Relaxed surfaces of KPd3Hg2 (P6/mmm)

Miller indices refer to the conventional cell with roughly a = 5.8 Å, c = 4.5 Å. A slab's termination, or an adsorbate's site, needn't be the most stable one. Unless it was free, the lattice is the bulk crystal's, which may come from another functional.

A (0001) slab (8 Hg, 4 K and 12 Pd atoms), relaxed in r2SCAN:
24
Lattice="5.7859 0 0 0 10.0214 0 0 0 24.3329" pbc="T T F"
Hg 2.893 1.543 7.813
Hg 2.893 8.479 7.813
K 2.893 5.011 8.258
Pd 2.893 0 10.044
Pd 1.429 2.556 9.958
Pd 4.357 2.556 9.958
Pd 0 5.011 10.028
Pd 1.429 7.465 9.958
Pd 4.357 7.465 9.958
K 0 0 11.937
Hg 2.893 1.703 12.163
Hg 0 3.308 12.17
Hg 0 6.713 12.17
Hg 2.893 8.319 12.163
K 2.893 5.011 12.396
Pd 2.893 0 14.305
Pd 0 5.011 14.289
Pd 1.464 2.454 14.375
Pd 4.322 2.454 14.375
Pd 1.464 7.567 14.375
Pd 4.322 7.567 14.375
K 0 0 16.075
Hg 0 3.468 16.52
Hg 0 6.553 16.52

A (0001) slab with H added as an adsorbate (1 H, 8 Hg, 4 K and 12 Pd atoms), relaxed in r2SCAN with the first 15 atoms held:
25
Lattice="5.7859 0 0 0 10.0214 0 0 0 24.3329" pbc="T T F"
Hg 2.893 1.543 6.563
Hg 2.893 8.479 6.563
K 2.893 5.011 7.008
Pd 1.429 2.556 8.708
Pd 4.357 2.556 8.708
Pd 1.429 7.465 8.708
Pd 4.357 7.465 8.708
Pd 2.893 0 8.794
Pd 0 5.011 8.778
K 0 0 10.687
Hg 2.893 1.703 10.913
Hg 0 3.308 10.92
Hg 0 6.713 10.92
Hg 2.893 8.319 10.913
K 2.893 5.011 11.146
Pd 0 4.995 13.043
Pd 1.468 7.549 13.121
Pd 4.318 7.549 13.121
Pd 2.893 10.008 13.081
Pd 1.455 2.482 13.154
Pd 4.331 2.482 13.154
H 2.893 1.597 13.885
K 0 0.008 14.829
Hg 0 3.491 15.32
Hg 0 6.561 15.269
